Relaxed surfaces of Mg2HfZr3N6 (P-1)

Miller indices refer to the conventional cell with roughly a = 5.5 Å, b = 6.4 Å, c = 8.4 Å, alpha = 79.3°, beta = 77.5°, gamma = 73.5°. A slab's termination, or an adsorbate's site, needn't be the most stable one. Unless it was free, the lattice is the bulk crystal's, which may come from another functional.

A (10-3) slab (10 Hf, 20 Mg, 60 N and 30 Zr atoms), relaxed in r2SCAN:
120
Lattice="6.3829 0 0 -0.0843 19.131 0 0 0 24.0708" pbc="T T F"
N 1.6 1.542 7.494
N 4.787 1.563 7.538
N 4.765 4.783 7.535
N 1.524 8.027 7.495
N 4.771 8.005 7.53
N 1.526 11.13 7.526
N 4.776 11.112 7.507
N 4.72 14.351 7.546
N 1.508 17.571 7.534
N 4.692 17.586 7.506
Hf 6.382 0.003 7.646
Mg 0.005 3.165 7.601
Zr 3.169 3.242 7.596
N 1.576 4.783 7.571
Zr -0.024 6.332 7.597
Mg 3.145 6.401 7.603
Zr 3.147 9.564 7.633
Mg 3.149 12.734 7.606
Zr 6.315 12.796 7.597
N 1.532 14.351 7.573
Zr 3.134 15.898 7.596
Mg 6.295 15.968 7.603
Zr 3.188 0.004 7.664
Hf -0.042 9.565 7.673
N 6.381 0.003 9.716
N 3.135 3.187 9.702
N 0.013 6.383 9.707
N 6.34 9.565 9.73
N 6.322 12.755 9.71
N 3.123 15.943 9.705
N 3.191 0.003 9.766
Mg 1.547 1.642 9.803
Zr 4.805 1.643 9.838
N -0.003 3.205 9.814
Hf 1.573 4.786 9.816
Zr 4.764 4.784 9.839
N 3.151 6.363 9.804
Mg 1.603 7.927 9.805
Zr 4.729 7.934 9.842
N 3.149 9.566 9.751
Zr 1.566 11.188 9.843
Mg 4.694 11.205 9.807
N 3.119 12.774 9.806
Hf 1.533 14.349 9.835
Zr 4.723 14.348 9.827
N -0.057 15.926 9.816
Zr 1.492 17.503 9.838
Mg 4.749 17.495 9.805
Hf 3.191 0.002 12.035
Zr 6.382 0.002 12.035
N 1.614 1.551 12.04
N 4.796 1.599 12.035
Mg 0.04 3.16 12.034
Zr 3.176 3.196 12.029
N 1.573 4.786 12.011
Zr -0.027 6.384 12.03
Mg 3.108 6.415 12.033
N 1.561 8.014 12.04
N 4.69 7.961 12.035
Hf 3.149 9.567 12.035
Zr 6.34 9.567 12.035
N 4.736 11.121 12.03
N 1.607 11.174 12.036
Mg 3.189 12.719 12.037
Zr 6.325 12.751 12.041
N 1.528 14.347 12.008
Zr 3.122 15.939 12.041
Mg 6.257 15.975 12.037
N 1.501 17.536 12.036
N 4.683 17.584 12.031
N 4.769 4.788 12.062
N 4.724 14.349 12.06
Zr 4.805 1.632 14.233
Zr 1.574 4.786 14.244
Hf 4.764 4.786 14.236
Zr 4.731 7.946 14.228
Zr 1.568 11.2 14.229
Zr 1.533 14.35 14.231
Zr 1.492 17.492 14.233
N 3.191 0 14.305
Mg 1.548 1.639 14.266
N 6.355 3.209 14.255
N 3.178 6.36 14.265
Mg 1.603 7.93 14.264
N -0.043 9.57 14.341
N 3.148 9.569 14.319
Mg 4.694 11.207 14.265
N 3.146 12.771 14.266
Hf 4.724 14.348 14.254
N 6.3 15.93 14.257
Mg 4.75 17.493 14.267
N 0.001 0.001 14.354
N 3.174 3.192 14.366
N -0.025 6.379 14.361
N 6.284 12.752 14.364
N 3.162 15.948 14.369
Zr 3.193 0 16.407
Hf 6.382 0 16.425
Zr 3.15 9.57 16.438
Hf 6.339 9.57 16.397
N 4.789 1.563 16.537
Mg 0.002 3.167 16.467
Zr 3.163 3.237 16.475
N 1.577 4.783 16.524
N 4.765 4.784 16.498
Zr -0.017 6.339 16.474
Mg 3.148 6.401 16.465
N 4.771 8.005 16.544
N 1.526 11.13 16.54
Mg 3.152 12.734 16.468
Zr 6.322 12.802 16.474
N 1.532 14.351 16.536
N 4.721 14.352 16.5
Zr 3.128 15.893 16.475
Mg 6.293 15.969 16.47
N 1.51 17.572 16.533
N 1.605 1.549 16.565
N 1.521 8.022 16.564
N 4.773 11.107 16.575
N 4.697 17.593 16.576

A (1-21) slab (10 Hf, 20 Mg, 60 N and 30 Zr atoms), relaxed in r2SCAN:
120
Lattice="9.0267 0 0 4.5155 13.5042 0 0 0 24.1427" pbc="T T F"
N 4.51 0.049 7.542
N 9.024 0.027 7.538
N 2.271 2.257 7.502
N 6.75 2.256 7.506
N 6.762 6.75 7.527
N 2.26 6.76 7.524
N 4.51 4.452 7.562
N 9.026 4.476 7.579
Zr 2.258 4.621 7.636
Zr 6.764 4.613 7.638
Mg 4.508 6.804 7.636
Mg 9.028 6.797 7.638
N 4.494 9.002 7.588
Zr 6.773 8.971 7.624
N 9.042 8.998 7.588
Hf 11.278 8.969 7.643
Mg 4.507 11.207 7.592
N 6.773 11.248 7.609
Mg 9.031 11.202 7.598
N 11.278 11.231 7.588
Zr 6.772 13.445 7.645
Hf 4.51 2.253 7.675
Zr 9.025 2.254 7.654
Zr 11.281 13.441 7.655
N 4.504 2.266 9.714
N 9.031 2.279 9.713
N 2.236 4.53 9.738
N 6.787 4.525 9.74
N 6.769 8.992 9.742
N 11.281 8.957 9.728
N 2.256 -0.001 9.77
N 6.766 0.036 9.795
Hf 9.023 4.569 9.847
N 9.021 6.724 9.841
Mg 6.77 6.772 9.791
Mg 11.28 6.767 9.792
Zr 4.504 9.016 9.846
Mg 2.254 2.26 9.864
Mg 6.768 2.262 9.863
Zr 4.512 4.571 9.857
N 4.517 6.741 9.864
Zr 9.032 9.005 9.858
Hf 6.767 11.249 9.866
N 8.996 11.248 9.852
N 4.543 11.25 9.852
Zr 11.286 11.25 9.872
Zr 4.502 13.449 9.855
Zr 9.037 13.445 9.86
N 6.763 2.237 12.038
Mg 4.511 2.26 12.002
Mg 9.024 2.259 12
N 9.025 4.46 12.024
Zr 2.254 0.006 12.071
N 4.531 0.004 12.073
Hf 6.767 0.006 12.071
N 9.004 0.008 12.07
N 2.26 2.256 12.062
Zr 2.246 4.518 12.056
N 4.512 4.498 12.06
Zr 6.777 4.513 12.057
N 2.281 6.759 12.072
Hf 4.512 6.758 12.071
N 6.742 6.757 12.07
Zr 9.025 6.758 12.071
N 4.511 9.019 12.083
Zr 6.778 8.998 12.087
Zr 11.274 9.004 12.085
N 9.025 9.057 12.118
Mg 4.512 11.256 12.141
N 6.764 11.261 12.08
Mg 9.026 11.258 12.143
N 11.288 11.28 12.105
Zr 4.521 0.068 14.288
Zr 9.013 0.071 14.283
Hf 2.257 2.268 14.277
N 4.481 2.266 14.291
Zr 6.764 2.266 14.271
N 9.054 2.268 14.291
Zr 4.519 4.501 14.297
Zr 9.018 4.512 14.285
N 4.507 6.776 14.279
N 9.03 6.792 14.302
Zr 4.511 8.946 14.286
Hf 9.027 8.947 14.296
Mg 6.77 11.256 14.279
Mg 11.282 11.255 14.28
N 11.284 13.481 14.348
N 2.252 0.014 14.373
N 2.254 4.524 14.401
N 6.769 4.56 14.415
Mg 6.77 6.75 14.351
Mg 11.281 6.745 14.352
N 6.788 8.987 14.405
N 11.263 8.992 14.403
N 9.019 11.237 14.43
N 4.52 11.251 14.429
Zr 2.252 0.072 16.498
Zr 6.77 0.076 16.488
N 2.25 2.269 16.534
Mg 9.019 2.314 16.545
Zr 2.251 4.546 16.519
Hf 6.772 4.548 16.5
Mg 4.515 6.713 16.507
Mg 9.022 6.719 16.505
Zr 6.765 8.896 16.507
Zr 11.286 8.904 16.504
Hf 4.514 11.264 16.467
Zr 9.025 11.263 16.489
Mg 4.517 2.31 16.551
N 6.772 2.286 16.555
N 4.529 4.514 16.555
N 9.009 4.518 16.554
N 6.763 6.756 16.619
N 11.288 6.767 16.616
N 9.025 9.04 16.564
N 4.514 9.064 16.58
N 6.752 11.259 16.64
N 11.3 11.261 16.637
N 4.513 13.468 16.601
N 9.026 13.489 16.605

A (111) slab (6 Hf, 12 Mg, 36 N and 18 Zr atoms), relaxed in r2SCAN with the first 24 atoms held:
72
Lattice="7.1483 0 0 2.853 8.564 0 0 0 26.297" pbc="T T F"
N 0.013 0.017 12.023
Mg 4.964 0.725 12.019
N 2.821 1.445 12.033
Hf 0.719 2.138 12.024
N 5.765 2.832 12.015
Mg 3.622 3.551 12.029
N 1.425 4.259 12.025
Mg 6.388 5.009 12.021
N 4.26 5.711 12.046
Zr 2.145 6.42 12.024
N 7.179 7.129 12.001
Mg 5.051 7.831 12.027
N 5.008 0.709 14.281
Zr 2.866 1.423 14.275
N 0.724 2.138 14.268
Zr 5.706 2.857 14.272
N 3.584 3.586 14.275
Zr 1.449 4.273 14.281
N 6.414 5.001 14.254
Hf 4.292 5.705 14.275
N 2.17 6.409 14.296
Zr 7.135 7.138 14.268
N 5 7.825 14.274
Zr 2.879 8.554 14.277
Mg 5.049 0.7 7.537
Mg 7.821 2.16 7.529
Hf 3.558 3.571 7.543
Mg 6.474 4.977 7.536
Mg 9.239 6.432 7.533
Zr 4.991 7.853 7.509
N 2.855 1.442 7.583
N 5.637 2.881 7.585
N 1.502 4.25 7.573
N 4.269 5.698 7.586
N 7.08 7.155 7.592
N 2.925 8.546 7.571
Zr 7.109 0.011 9.746
Zr 5.736 2.845 9.741
N 3.572 3.568 9.664
Zr 8.529 4.297 9.747
Hf 7.16 7.132 9.737
N 5.018 7.842 9.67
N 4.996 0.692 9.798
Zr 2.879 1.419 9.78
N 7.855 2.142 9.802
N 6.431 5.017 9.798
Zr 4.306 5.702 9.78
N 9.258 6.432 9.777
Hf 5.007 0.711 16.512
Mg 0.761 2.125 16.5
N 5.712 2.826 16.547
Mg 3.544 3.578 16.497
Zr 6.428 4.993 16.519
N 4.288 5.711 16.54
Mg 2.187 6.404 16.498
N 7.159 7.157 16.544
Mg 4.969 7.856 16.496
N 7.141 0.007 16.576
N 2.885 1.412 16.564
N 1.442 4.268 16.583
Hf 1.448 4.275 18.633
Zr 4.299 5.708 18.641
Zr 2.863 1.418 18.652
Zr 5.729 2.863 18.669
Zr 7.151 7.118 18.667
Zr 2.866 8.554 18.651
N 5.015 0.711 18.813
N 0.735 2.155 18.794
N 3.555 3.571 18.797
N 2.154 6.393 18.791
N 5.001 7.848 18.796
N 6.47 4.977 18.875
